Relaxed structures: amorphous SiO2/HfO2 with an oxide layer of 50% Li and 50% Ra

Each slab has the added oxide between SiO2 below and HfO2 above. Learned potentials melted, quenched and relaxed it. DFT then relaxed only its middle, for up to 12 steps.

A slab (Hf24Li4O102Ra4Si24), relaxed in r2SCAN:
158
Lattice="10.5 0 0 0 10.5 0 0 0 28" pbc="T T F"
O 4.016 4.548 5.054
O 9.2 5.596 5.126
O 5.059 8.904 5.135
O 1.372 5.433 5.173
O 3.246 7.139 5.233
O 6.581 5.103 5.26
O 7.426 7.683 5.299
O 5.934 2.507 5.418
O 7.062 10.428 5.372
O 8.515 2.015 5.521
O 2.529 9.743 5.512
Si 2.9 5.617 5.641
O 0.161 3.307 5.694
Si 5.436 4.038 5.725
Si 7.759 6.128 5.708
O 0.315 0.647 5.824
Si 0.003 4.905 5.847
Si 3.629 8.592 5.805
Si 6.535 8.962 5.801
Si 7.073 1.446 5.951
Si 9.963 1.967 6.224
Si 1.467 10.311 6.597
O 5.168 4.098 7.341
O 2.956 5.472 7.267
O 7.894 6.068 7.319
O 0.84 8.974 7.315
O 10.377 5.223 7.446
O 3.792 8.636 7.441
O 6.391 8.9 7.44
O 7.075 1.338 7.57
O 2.117 0.875 7.67
O 9.82 1.981 7.844
O 5.305 6.587 7.8
O 4.625 1.343 8.149
Si 4.356 5.309 8.065
Si 5.158 8.145 8.182
Si 9.157 5.873 8.299
O 9.161 9.885 8.255
Si 10.365 8.818 8.617
Si 8.97 0.909 8.713
Si 3.15 1.3 8.816
O 9.79 7.317 8.766
Si 6.032 1.663 8.927
Li 1.732 5.553 8.905
O 2.914 2.767 9.387
O 8.632 4.907 9.432
O 6.72 3.015 9.486
O 3.708 5.122 9.505
O 5.148 8.279 9.749
O 3.086 0.045 9.822
O 0.712 9.302 9.899
O 5.973 0.621 10.156
O 8.807 1.114 10.227
Si 7.545 4.146 10.423
Si 2.836 3.932 10.612
O 1.409 4.791 10.584
Si 2.057 9.675 10.735
O 6.377 5.134 10.902
O 2.856 8.308 11.086
Si 4.485 8.145 11.221
O 2 2.77 11.648
O 8.511 3.643 11.584
Si 5.569 0.418 11.75
O 3.998 4.201 11.73
O 9.121 8.886 11.801
O 1.805 0.144 11.984
Hf 10.492 4.037 12.029
O 4.674 6.759 11.952
O 5.123 9.375 12.037
O 4.256 1.319 12.098
Si 5.231 5.207 12.104
O 9.875 6.085 12.127
Hf 8.889 0.337 12.309
Si 2.649 1.498 12.43
O 6.91 0.661 12.603
O 10.118 1.95 12.696
Si 9.764 7.625 12.693
Li 2.08 6.825 12.895
O 0.747 8.146 13.163
O 5.798 4.93 13.529
O 0.431 4.121 13.925
O 2.375 1.719 13.971
O 8.961 7.659 14.138
O 9.324 0.005 14.198
O 2.871 6.031 14.477
Hf 0.077 1.757 14.748
Ra 8.061 4.997 14.849
Li 4.875 5.126 15.194
Hf 10.484 8.749 15.162
O 3.803 9.678 15.308
O 1.04 0.009 15.502
Hf 1.383 5.024 15.568
Hf 3.352 7.702 15.649
Ra 6.818 9.653 15.572
Hf 2.952 0.921 15.775
O 9.134 2.546 15.772
O 1.03 7.152 15.796
O 5.16 7.153 15.894
O 1.393 2.714 16.166
O 4.118 2.376 16.49
O 6.195 4.31 16.577
O 10.2 4.876 16.731
O 9.339 8.904 16.748
O 2.663 4.91 17.13
O 6.41 0.9 17.43
O 2.863 7.916 17.532
Hf 9.669 3.045 17.739
O 2.587 0.827 17.813
Hf 6.057 2.786 17.776
Hf 2.708 3.065 17.933
O 9.806 1.117 17.998
Ra 5.302 6.341 18.45
Hf 9.535 9.814 18.544
O 7.918 3.333 18.699
Ra 0.733 6.299 18.682
Hf 2.771 9.577 18.657
O 0.906 3.424 18.918
Li 6.237 10.124 18.896
O 4.45 3.394 18.968
O 0.846 8.991 19.074
O 4.57 9.034 19.133
O 7.848 8.998 19.087
O 2.672 4.969 20.705
O 6.174 4.971 20.704
O 9.672 4.969 20.703
O 2.671 10.222 20.716
O 6.174 10.22 20.714
O 9.67 10.221 20.719
O 2.672 2.441 20.903
O 6.17 2.442 20.904
O 9.671 2.442 20.905
O 2.672 7.695 20.909
O 6.171 7.694 20.908
O 9.672 7.694 20.909
Hf 0.922 3.556 21.186
Hf 4.421 3.555 21.188
Hf 7.92 3.556 21.186
Hf 0.922 8.809 21.201
Hf 4.422 8.807 21.198
Hf 7.922 8.808 21.199
Hf 2.671 0.972 22.298
Hf 6.171 0.97 22.297
Hf 9.67 0.974 22.3
Hf 2.671 6.217 22.291
Hf 6.171 6.217 22.291
Hf 9.671 6.216 22.291
O 0.922 2.117 22.715
O 4.42 2.115 22.719
O 7.919 2.117 22.716
O 0.921 4.921 22.661
O 4.423 4.921 22.661
O 7.924 4.922 22.661
O 0.922 7.361 22.72
O 4.42 7.361 22.721
O 7.919 7.362 22.719
O 0.922 10.175 22.676
O 4.426 10.173 22.672
O 7.92 10.175 22.675

A slab (Hf24Li4O102Ra4Si24), relaxed in r2SCAN:
158
Lattice="10.5 0 0 0 10.5 0 0 0 29" pbc="T T F"
O 6.726 3.791 5.217
O 4.233 2.712 5.287
O 1.91 1.123 5.676
O 9.252 4.657 5.713
Si 5.255 3.833 5.902
O 4.84 5.424 5.881
O 0.233 6.815 6.03
O 0.331 9.541 6.052
Si 3.357 1.663 6.203
Si 7.985 3.82 6.245
O 4.16 0.255 6.431
O 8.543 8.26 6.505
O 8.288 2.269 6.563
Si 10.364 5.351 6.668
Si 10.164 8.204 6.665
Si 1.011 0.326 6.778
O 1.026 4.237 6.811
O 6.202 9.382 6.905
O 4.175 7.852 7.037
Si 4.406 6.244 7.246
Si 4.647 9.438 7.284
O 10.489 1.35 7.483
O 2.946 2.609 7.484
O 5.408 3.419 7.499
O 7.623 4.59 7.635
O 3.037 5.492 7.637
Si 7.622 9.087 7.558
Si 8.918 1.454 7.801
Si 2.288 4.052 7.812
O 8.337 10.475 7.895
O 1.908 10.267 8.002
O 9.9 5.67 8.2
O 10.433 8.205 8.279
Si 6.268 4.406 8.488
O 5.475 5.844 8.455
O 4.267 9.809 8.825
O 7.386 8.302 8.944
O 8.599 2.178 9.199
Si 10.288 6.881 9.206
Li 4.382 2.36 9.346
O 1.762 4.024 9.361
Li 0.493 9.764 9.394
Si 2.884 10.39 9.44
O 6.379 3.521 9.837
O 1.248 6.609 9.792
O 3.143 1.304 10.067
O 9.216 7.086 10.347
Si 7.853 2.943 10.389
O 2.259 9.238 10.404
Si 1.664 5.217 10.507
Si 7.956 8.119 10.466
O 8.758 4.237 10.601
O 0.139 0.543 10.662
O 3.193 5.336 10.985
O 8.549 9.46 11.131
O 6.835 7.405 11.31
O 0.468 4.982 11.63
O 7.615 2.107 11.745
Si 9.925 10.147 11.741
Si 9.378 4.657 12.043
Si 2.123 8.931 12.055
O 0.434 8.918 12.241
O 2.866 7.49 12.405
Si 3.635 5.99 12.466
Ra 2.02 2.159 12.594
O 5.279 5.97 12.605
O 8.191 5.568 12.689
Si 6.805 6.62 12.763
O 9.596 3.276 12.924
O 9.411 0.578 13.024
O 2.668 10.087 12.979
Si 8.554 1.996 13.134
O 2.971 4.975 13.466
O 7.01 7.541 13.998
O 7.788 2.07 14.515
Li 6.311 3.117 15.072
O 2.031 1.888 15.241
Ra 8.496 9.112 15.342
Ra 2.363 9.18 15.711
Ra 2.741 4.958 15.98
O 5.181 3.836 16.233
O 0.034 7.705 16.241
O 10.29 0.786 16.307
Si 0.91 2.001 16.349
Li 8.841 2.219 16.255
O 0.173 3.466 16.437
O 4.05 7.23 16.578
O 1.419 1.786 17.934
O 9.038 5.678 18.005
O 9.038 9.264 18.011
O 6.543 2.03 18.121
Hf 5.352 3.861 18.13
O 6.338 9.259 18.093
O 3.813 9.531 18.059
O 1.098 5.763 18.164
O 6.229 5.824 18.178
Hf 10.312 7.483 18.151
Hf 5.048 7.587 18.156
O 1.109 9.247 18.215
O 9.268 2.255 18.26
Hf 10.226 4.138 18.411
Hf 10.235 0.361 18.468
O 4.019 2.251 18.498
Hf 5.09 0.507 18.683
O 3.674 4.789 18.755
Hf 7.653 5.785 19.645
O 3.595 7.442 19.586
Hf 2.431 2.058 19.704
Hf 7.801 2.244 19.725
Hf 2.345 5.813 19.731
Hf 7.702 9.144 19.664
Hf 2.487 9.196 19.675
O 8.853 7.464 19.765
O 8.835 0.41 19.942
O 8.878 4.051 19.949
O 1.236 3.866 20.017
O 3.616 0.414 20.133
O 1.069 0.511 20.124
O 6.357 3.904 20.093
O 1.104 7.51 20.138
O 6.344 0.438 20.208
O 6.345 7.513 20.159
O 2.256 2.213 21.812
O 7.506 2.216 21.811
O 2.253 5.704 21.814
O 7.505 5.706 21.814
O 2.252 9.205 21.81
O 7.502 9.21 21.808
O 4.978 2.206 22.012
O 10.227 2.208 22.006
O 4.976 5.704 22.013
O 10.226 5.707 22.009
O 4.973 9.202 22.006
O 10.225 9.208 22
Hf 0.84 0.458 22.292
Hf 6.087 0.454 22.294
Hf 0.842 3.957 22.296
Hf 6.093 3.956 22.3
Hf 0.839 7.456 22.293
Hf 6.088 7.454 22.296
Hf 3.504 2.204 23.399
Hf 8.754 2.206 23.396
Hf 3.502 5.701 23.401
Hf 8.754 5.707 23.399
Hf 3.501 9.2 23.397
Hf 8.753 9.206 23.392
O 4.646 0.448 23.819
O 2.205 0.458 23.766
O 7.457 0.46 23.765
O 9.898 0.454 23.817
O 2.209 3.956 23.774
O 4.652 3.952 23.826
O 7.46 3.959 23.775
O 9.901 3.955 23.819
O 2.205 7.453 23.769
O 4.647 7.454 23.824
O 7.457 7.461 23.767
O 9.898 7.46 23.818

A slab (Hf24Li4O102Ra4Si24), relaxed in r2SCAN:
158
Lattice="10.5 0 0 0 10.5 0 0 0 29" pbc="T T F"
O 7.251 0.693 5.43
O 4.544 0.043 5.514
O 0.292 7.362 5.461
O 9.718 9.804 5.546
O 1.915 9.595 5.586
O 3.735 7.748 5.655
O 5.562 2.706 5.904
O 0.119 4.393 5.879
Si 0.486 8.895 6.03
Si 3.477 9.357 6.036
Si 5.759 1.071 6.067
Si 8.717 0.44 6.162
O 9.642 1.796 6.16
O 4.323 5.068 6.16
Si 0.344 5.976 6.357
Si 3.5 6.407 6.617
Si 5.507 4.121 6.776
O 1.92 6.02 6.835
Si 10.071 3.192 6.873
O 6.832 5.11 6.907
O 9.479 6.137 7.287
O 8.721 3.647 7.638
O 8.28 10.356 7.633
O 5.866 0.78 7.663
O 0.529 8.757 7.665
O 3.595 9.379 7.664
Si 8.234 5.179 7.774
O 4.152 6.838 8.044
O 6.113 8.684 8.05
O 0.654 3.058 8.089
O 5.189 3.599 8.284
Si 6.819 10.139 8.317
Si 4.563 8.34 8.468
O 0.574 0.648 8.661
Si 0.458 9.596 9.037
O 7.915 5.63 9.271
Si 0.378 2.078 9.405
Si 5.573 3.66 9.838
O 6.897 10.242 9.895
O 1.595 8.906 9.959
O 9.646 9.694 9.988
O 7.124 3.239 10.115
O 4.479 8.495 10.056
O 9.434 2.136 10.194
O 5.298 5.205 10.307
O 1.456 2.492 10.538
O 9.122 7.411 10.633
Si 8.483 5.975 10.731
O 4.732 2.695 10.813
Li 1.199 5.191 10.868
Si 8.13 2.474 11.126
O 9.736 5.041 11.206
Si 9.452 8.809 11.316
O 1.919 6.681 11.497
Si 1.692 8.241 11.458
Si 6.968 10.244 11.483
Si 4.487 8.545 11.662
Si 5.685 5.696 11.8
O 7.282 5.981 11.814
O 7.371 1.24 11.852
O 8.157 9.328 12.13
O 5.605 9.639 12.121
Si 1.659 2.508 12.183
O 4.885 7.051 12.219
O 0.294 8.721 12.203
O 3.006 8.949 12.166
Si 4.498 3.021 12.419
O 2.929 3.501 12.444
O 8.435 3.334 12.47
O 0.513 3.465 12.809
Si 9.679 4.361 12.755
O 5.31 4.459 12.78
O 1.732 1.084 12.857
Li 2.978 6.307 13.085
O 4.812 1.862 13.402
O 9.532 5.35 13.955
Hf 2.349 0.134 14.594
O 2.768 6.508 14.821
O 3.807 9.396 14.832
Ra 6.297 9.96 15.1
Li 4.59 2.186 15.166
O 1.187 9.216 15.193
Ra 7.385 4.081 15.4
O 2.879 1.692 15.74
Ra 9.547 7.607 15.84
Ra 1.453 4.279 15.857
O 6.858 7.54 15.865
O 6.143 1.92 16.015
O 9.684 2.703 15.966
Hf 2.766 7.976 16.072
O 1.33 6.81 17.131
O 5.062 5.134 17.221
O 8.133 0.276 17.474
O 8.11 5.814 17.457
O 4.318 7.793 17.46
O 2.511 9.756 17.469
O 4.812 0.174 17.603
Hf 6.223 6.795 17.553
Hf 9.597 1.958 17.725
Hf 3.095 1.523 17.802
O 1.01 1.253 17.877
Hf 6.358 1.54 17.951
O 2.635 3.482 18.147
O 7.704 3.015 18.161
O 4.832 2.56 18.712
O 10.071 3.583 18.746
O 10.158 8.576 18.657
O 6.53 8.409 18.8
Hf 4.357 4.487 18.947
Hf 4.222 9.246 18.903
Hf 1.085 10.019 19.044
Hf 8.38 4.712 19.084
Hf 1.157 6.881 19.086
Hf 8.155 9.606 19.157
O 6.329 5.514 19.507
O 2.41 8.391 19.496
O 6.63 0.419 19.646
O 2.941 0.496 19.615
O 9.762 0.498 19.603
Li 1.22 3.558 19.561
O 2.791 5.726 19.573
O 9.91 5.998 19.652
O 1.121 4.476 21.239
O 4.62 4.474 21.237
O 8.118 4.477 21.24
O 1.122 9.727 21.236
O 4.619 9.723 21.238
O 8.118 9.726 21.235
O 1.121 1.753 21.432
O 4.62 1.75 21.433
O 8.119 1.752 21.431
O 1.119 7.002 21.43
O 4.62 6.999 21.432
O 8.119 7.001 21.431
Hf 2.869 0.636 21.723
Hf 6.369 0.636 21.722
Hf 9.87 0.639 21.719
Hf 2.868 5.885 21.721
Hf 6.368 5.885 21.723
Hf 9.868 5.887 21.723
Hf 1.121 3.222 22.823
Hf 4.62 3.221 22.821
Hf 8.12 3.221 22.823
Hf 1.121 8.472 22.819
Hf 4.62 8.469 22.821
Hf 8.12 8.472 22.819
O 2.87 2.072 23.25
O 6.37 2.072 23.249
O 9.87 2.074 23.247
O 2.87 4.513 23.194
O 6.367 4.512 23.195
O 9.869 4.515 23.196
O 2.869 7.321 23.246
O 6.37 7.322 23.248
O 9.87 7.324 23.247
O 2.869 9.762 23.195
O 6.37 9.763 23.194
O 9.869 9.765 23.189

A slab (Hf24Li4O102Ra4Si24), relaxed in r2SCAN:
158
Lattice="10.5 0 0 0 10.5 0 0 0 29" pbc="T T F"
O 6.674 5.241 5.308
O 9.338 4.465 5.448
O 8.583 6.984 5.537
O 5.724 2.921 5.552
O 5.652 0.36 5.681
O 0.932 2.723 5.824
O 3.814 4.537 5.763
O 0.122 8.522 5.779
O 7.84 9.416 5.776
Si 8.158 5.497 5.937
O 5.369 8.294 5.928
O 1.144 0.239 6.022
Si 5.435 4.437 6.006
O 3.397 1.702 6.115
O 3.029 6.829 6.144
Si 9.041 8.372 6.194
Si 5.002 1.686 6.298
Si 6.322 9.556 6.342
Si 0.051 3.935 6.402
Si 1.845 1.586 6.525
O 1.177 5.092 6.624
Si 1.333 9.261 6.626
Si 2.759 5.348 6.726
O 2.973 9.179 6.669
Si 4.019 7.942 6.76
O 5.596 4.886 7.569
O 8.157 5.403 7.565
O 5.412 1.902 7.843
O 9.838 3.473 7.797
O 8.956 8.503 7.815
O 6.14 9.698 7.959
O 1.737 1.59 8.144
O 4.577 7.365 8.196
O 0.969 8.95 8.183
O 3.217 5.222 8.308
Si 8.679 4.283 8.615
Si 4.744 5.787 8.622
Si 9.995 9.21 8.828
O 9.903 0.354 8.877
O 7.448 3.324 9.073
Si 6.228 2.253 9.24
Li 8.127 7.438 9.184
Si 0.856 1.013 9.421
Si 5.981 9.892 9.543
O 6.775 0.808 9.805
O 9.442 4.907 9.896
O 6.505 8.405 10.008
O 9.548 8.438 10.144
O 5.047 5.982 10.192
O 4.522 10.095 10.195
O 5.206 2.961 10.27
O 1.533 10.362 10.329
O 0.67 2.283 10.429
O 7.531 6.251 10.529
Li 2.634 6.029 10.695
O 2.087 7.685 10.656
Si 6.161 7.025 10.851
O 2.842 3.612 11.196
Si 8.742 5.407 11.328
Si 1.798 9.051 11.359
Si 1.466 2.897 11.685
Si 4.352 2.999 11.678
Si 9.571 8.219 11.799
Si 4.333 10.376 11.825
O 3.998 1.446 12.035
O 9.665 6.606 11.966
O 8.232 4.32 12.292
O 8.162 8.811 12.285
O 0.41 8.977 12.284
O 3.031 9.565 12.309
O 5.886 7.384 12.361
O 5.743 9.97 12.504
O 4.954 3.802 12.885
O 1 2.966 13.126
Si 6.679 8.707 13.067
Li 6.782 3.856 13.161
O 6.841 8.557 14.579
Li 4.032 4.397 14.8
Ra 0.468 2.981 16.296
O 3.753 5.006 16.408
Ra 0.58 7.438 16.433
Ra 6.878 0.037 16.491
Ra 6.596 6.71 16.586
O 9.719 5.233 16.85
O 4.82 8.643 16.949
O 8.882 1.789 17.044
O 8.683 8.424 17.101
O 2.536 7.017 18.32
O 2.5 3.176 18.408
Hf 3.66 5.076 18.378
O 2.664 10.43 18.562
O 5.208 0.184 18.676
O 5.008 3.384 18.712
O 5.045 6.623 18.74
Hf 3.904 8.666 18.655
O 10.423 3.318 18.758
Hf 9.339 5.154 18.807
O 10.425 7.03 18.808
O 7.861 10.405 18.788
O 10.357 10.366 18.796
Hf 9.054 1.648 19.032
Hf 3.766 1.637 19.095
O 7.896 3.766 19.113
O 7.84 6.543 19.076
Hf 9.032 8.683 19.073
O 2.436 5.131 20.129
Hf 1.273 3.377 20.244
Hf 1.359 6.94 20.225
Hf 1.264 10.34 20.236
Hf 6.332 3.328 20.253
Hf 6.303 6.974 20.294
Hf 6.467 10.423 20.263
O 2.414 8.632 20.361
O 2.401 1.636 20.535
O 7.561 1.659 20.47
O 7.563 8.649 20.493
O 5.067 8.664 20.511
O 5.052 1.663 20.738
O 10.392 1.658 20.72
O 10.391 5.135 20.669
O 5.516 5.129 20.796
O 10.401 8.658 20.759
O 1.06 3.406 22.384
O 6.309 3.392 22.378
O 1.068 6.911 22.394
O 6.316 6.887 22.385
O 1.066 10.397 22.387
O 6.314 10.389 22.382
O 3.779 3.395 22.57
O 9.032 3.401 22.577
O 3.786 6.898 22.582
O 9.038 6.9 22.589
O 3.785 10.395 22.579
O 9.035 10.396 22.583
Hf 4.896 1.646 22.859
Hf 10.145 1.65 22.864
Hf 4.899 5.144 22.861
Hf 10.15 5.15 22.873
Hf 4.901 8.646 22.866
Hf 10.154 8.65 22.878
Hf 2.312 3.399 23.967
Hf 7.557 3.394 23.965
Hf 2.317 6.9 23.977
Hf 7.563 6.893 23.974
Hf 2.312 10.399 23.972
Hf 7.561 10.393 23.97
O 6.26 1.645 24.336
O 1.011 1.658 24.338
O 6.264 5.138 24.339
O 1.019 5.154 24.347
O 6.266 8.642 24.343
O 3.455 1.649 24.389
O 8.702 1.647 24.389
O 3.461 5.145 24.388
O 8.707 5.143 24.398
O 8.707 8.647 24.4
O 1.017 8.658 24.358
O 3.461 8.65 24.394

A slab (Hf24Li4O102Ra4Si24), relaxed in r2SCAN:
158
Lattice="10.5 0 0 0 10.5 0 0 0 29" pbc="T T F"
O 9.456 5.36 5.33
O 4.896 7.964 5.325
O 6.75 5.894 5.351
O 4.37 0.25 5.626
O 0.571 7.324 5.626
O 1.628 4.806 5.712
O 2.514 9.02 5.727
O 4.18 5.397 5.784
Si 5.356 6.507 5.945
Si 4.083 9.208 6.05
O 6.089 2.103 6.093
O 3.513 2.834 6.071
Si 0.357 5.767 6.065
O 0.042 10.028 6.08
Si 8.049 5.33 6.156
Si 1.043 8.726 6.286
Si 4.574 1.642 6.444
Si 3.06 4.377 6.385
O 7.927 3.803 6.665
O 8.487 1.21 6.862
Si 7.349 2.369 7.073
Si 9.803 0.37 7.284
O 8.207 6.273 7.477
O 5.62 6.753 7.527
O 4.476 9.098 7.631
O 0.142 5.611 7.686
O 1.114 8.47 7.879
O 4.504 1.344 8.049
O 0.369 1.413 7.989
O 2.906 4.525 8.008
O 9.441 9.755 8.413
Si 4.758 7.742 8.465
O 6.78 2.412 8.609
Si 9.351 6.058 8.591
O 3.315 7.041 8.631
Li 3.078 0.107 8.934
Si 0.017 8.71 9.036
Si 3.364 5.49 9.243
Si 5.524 1.61 9.285
O 9.703 7.387 9.433
Si 0.689 1.736 9.586
O 8.946 4.984 9.728
O 5.827 0.133 9.83
O 5.544 8.048 9.844
O 2.122 1.21 9.901
O 0.466 3.34 9.905
O 4.767 5.288 9.961
O 0.926 9.261 10.238
O 2.187 5.431 10.335
O 9.919 1.091 10.463
O 4.893 2.438 10.52
Si 5.305 9.396 10.741
Si 9.929 4.206 10.773
Li 5.838 4.086 10.855
O 3.65 9.394 10.857
Li 5.138 6.503 11.36
Si 2.074 9.115 11.372
O 8.99 3.235 11.684
Si 1.679 5.97 11.748
O 0.162 5.278 11.8
O 1.875 7.571 11.803
Si 9.405 1.647 11.893
O 6.338 9.238 11.971
Si 4.484 2.197 12.14
O 8.058 0.858 12.357
O 2.914 2.052 12.44
O 5.281 0.856 12.565
O 1.81 10.109 12.585
O 5.245 3.432 12.825
Si 6.708 0.088 12.925
O 0.222 1.712 12.872
O 2.383 5.4 13.091
O 4.96 6.3 13.136
Si 1.746 1.13 13.201
Li 0.69 4.401 13.689
Si 3.606 6.194 14.014
O 6.744 10.174 14.419
O 3.044 7.558 14.59
O 2.037 1.112 14.74
Hf 5.469 3.94 14.823
Ra 6.903 7.558 14.843
O 7.193 4.792 15.096
O 3.919 5.043 15.164
O 0.046 4.737 15.314
Ra 4.111 9.943 15.509
O 5.207 2.425 16.007
Hf 8.904 4.892 16.299
O 8.938 7.056 16.386
Ra 1.397 7.104 16.732
O 5.273 7.916 16.794
O 8.864 3.013 16.929
Ra 1.388 2.541 16.982
O 3.595 0.618 17.878
Hf 5.088 1.973 18.016
O 10.081 5.439 18.028
O 7.292 5.655 17.994
O 6.809 0.655 18.101
O 10.092 0.907 18.218
O 3.294 5.924 18.154
Hf 8.734 7.177 18.39
O 2.979 8.542 18.442
Hf 8.363 1.99 18.505
Hf 4.639 7.365 18.505
O 3.853 3.336 18.571
O 10.296 8.417 18.828
O 6.545 3.073 18.886
O 7.376 8.45 18.911
O 1.431 3.528 19.488
Hf 3.387 10.095 19.624
Hf 3.107 4.751 19.718
Hf 6.995 4.778 19.73
Hf 10.308 10.156 19.699
O 8.792 3.456 19.845
Hf 10.429 4.695 19.845
Hf 6.637 10.012 19.787
O 5 8.8 19.933
O 5.135 5.786 20.11
O 1.592 0.382 20.203
O 8.483 0.536 20.241
O 5.019 0.871 20.154
O 8.616 6.089 20.249
O 1.498 5.983 20.314
O 3.311 4.797 21.902
O 6.805 4.793 21.903
O 10.304 4.796 21.9
O 3.314 10.046 21.901
O 6.805 10.044 21.904
O 10.304 10.046 21.899
O 3.306 2.071 22.094
O 6.803 2.069 22.1
O 10.303 2.069 22.092
O 3.308 7.321 22.095
O 6.806 7.319 22.097
O 10.306 7.32 22.092
Hf 1.556 0.957 22.383
Hf 5.055 0.953 22.389
Hf 8.553 0.954 22.386
Hf 1.556 6.206 22.383
Hf 5.057 6.204 22.387
Hf 8.555 6.205 22.385
Hf 3.306 3.54 23.484
Hf 6.805 3.54 23.487
Hf 10.305 3.54 23.481
Hf 3.309 8.79 23.484
Hf 6.808 8.789 23.486
Hf 10.307 8.79 23.482
O 1.554 2.392 23.907
O 5.053 2.39 23.914
O 8.556 2.392 23.911
O 1.554 4.832 23.853
O 5.055 4.83 23.86
O 8.554 4.832 23.858
O 1.557 7.643 23.909
O 5.057 7.639 23.913
O 8.559 7.642 23.91
O 1.557 10.083 23.852
O 5.056 10.08 23.862
O 8.556 10.082 23.859

A slab (Hf24Li4O102Ra4Si24), relaxed in r2SCAN:
158
Lattice="10.5 0 0 0 10.5 0 0 0 29" pbc="T T F"
O 3.771 7.743 5.418
O 9.585 5.311 5.521
O 9.465 2.635 5.644
O 9.933 0.17 5.696
O 1.26 6.575 5.695
O 5.697 9.625 5.699
O 1.648 9.165 5.796
O 7.476 1.032 6.059
Si 2.315 7.725 6.114
O 9.752 8.157 6.074
O 6.062 6.858 6.189
Si 5.131 8.196 6.205
Si 10.224 6.617 6.26
Si 9.016 1.282 6.412
O 4.958 1.707 6.395
Si 9.757 3.975 6.45
Si 0.182 9.459 6.412
Si 6.038 0.501 6.521
O 5.662 4.224 6.763
O 0.708 3.971 7.167
Si 4.71 3.021 7.333
O 3.136 3.356 7.361
Si 5.891 5.716 7.363
O 8.655 4.036 7.638
O 2.402 7.455 7.724
O 9.818 6.382 7.831
O 4.741 8.423 7.776
O 9.345 1.273 8.033
O 0.458 9.829 7.988
O 6.136 0.165 8.081
Si 1.774 3.389 8.232
O 4.539 5.926 8.255
O 7.151 5.95 8.352
Si 8.667 5.42 8.472
Si 3.788 7.325 8.531
O 1.317 1.88 8.663
Si 0.189 0.711 8.822
O 5.104 2.772 8.877
O 1.758 4.29 9.592
Si 6.332 10.459 9.655
O 8.732 5.018 10.049
O 6.662 8.894 9.998
O 3.658 7.804 10.053
O 10.421 0.535 10.396
O 5.003 0.641 10.41
Si 4.892 2.353 10.402
O 7.494 0.756 10.503
O 3.347 2.693 10.705
Li 6.553 5.093 10.856
O 1.26 7.314 10.918
Si 2.59 4.104 11
O 9.099 7.884 11.068
O 5.808 3.334 11.221
O 3.281 5.549 11.245
Si 7.483 8.147 11.25
O 9.972 3.041 11.314
Si 2.827 7.129 11.327
Si 9.207 4.479 11.538
Li 4.142 9.302 11.453
Si 10.275 1.497 11.705
O 6.736 6.848 11.728
Si 10.425 7.231 11.857
Si 7.548 0.487 12.119
O 10.226 5.612 12.051
O 7.387 9.386 12.392
O 2.015 3.738 12.47
O 9.005 0.989 12.604
O 1.126 1.307 12.574
O 8.008 4.359 12.607
O 3.305 7.983 12.569
Li 6.591 3.213 12.758
O 6.353 1.258 12.909
Si 2.14 2.347 13.32
Li 6.866 5.937 13.318
O 0.173 7.875 13.284
O 3.637 1.623 13.426
Si 5.16 1.456 14.06
O 5.54 2.963 14.634
O 1.58 2.742 14.764
Ra 8.662 8.5 14.786
O 5.337 0.287 15.112
Ra 2.195 8.043 15.113
O 6.898 6.219 15.201
Ra 8.337 3.747 15.492
O 8.213 0.564 15.599
O 3.14 4.976 15.779
O 0.249 9.786 15.944
O 10.494 5.475 16.144
Hf 4.542 3.623 16.323
Hf 1.471 4.013 16.305
O 6.498 8.796 16.67
Hf 6.623 0.309 16.817
Hf 9.801 0.57 16.933
O 0.171 2.455 17.039
Hf 6.355 6.802 16.959
O 5.115 1.797 17.203
O 2.904 3.007 17.439
O 5.678 4.774 17.387
O 7.779 2.053 17.603
O 8.272 7.178 17.736
O 4.466 7.362 17.668
O 0.95 7.679 17.82
Hf 10.12 6.104 17.995
O 8.426 10.07 18.105
O 8.605 4.721 18.319
O 0.971 4.57 18.445
O 0.551 0.393 18.702
O 5.711 10.298 18.849
O 3.092 10.124 18.866
Hf 4.413 1.368 18.991
Hf 0.926 2.466 18.966
Hf 7.871 3.156 19.181
Hf 8.015 8.566 19.226
Hf 4.489 8.654 19.161
Hf 1.231 9.031 19.233
Ra 3.546 5.174 19.272
O 2.744 2.284 19.848
O 9.636 2.442 19.826
O 5.992 2.47 19.792
O 6.247 7.68 19.762
O 9.806 7.838 19.789
O 2.749 7.74 19.868
O 0.95 3.733 21.448
O 4.455 3.732 21.441
O 7.954 3.733 21.444
O 0.955 8.984 21.458
O 4.456 8.985 21.458
O 7.958 8.987 21.459
O 0.954 1.206 21.645
O 4.454 1.205 21.644
O 0.956 6.458 21.645
O 4.455 6.458 21.641
O 7.955 6.461 21.646
O 7.954 1.206 21.652
Hf 2.704 2.322 21.928
Hf 6.204 2.321 21.929
Hf 9.703 2.324 21.933
Hf 2.706 7.575 21.939
Hf 6.205 7.576 21.938
Hf 9.706 7.576 21.94
Hf 0.954 4.987 23.032
Hf 4.454 4.985 23.026
Hf 7.953 4.985 23.03
Hf 0.954 10.24 23.04
Hf 4.454 10.239 23.041
Hf 7.954 10.238 23.044
O 2.705 3.694 23.397
O 6.203 3.691 23.398
O 9.701 3.693 23.405
O 2.704 8.946 23.412
O 6.206 8.943 23.413
O 9.707 8.946 23.415
O 2.704 0.889 23.462
O 6.201 0.887 23.465
O 9.705 0.889 23.466
O 2.706 6.134 23.459
O 6.202 6.133 23.459
O 9.704 6.134 23.459
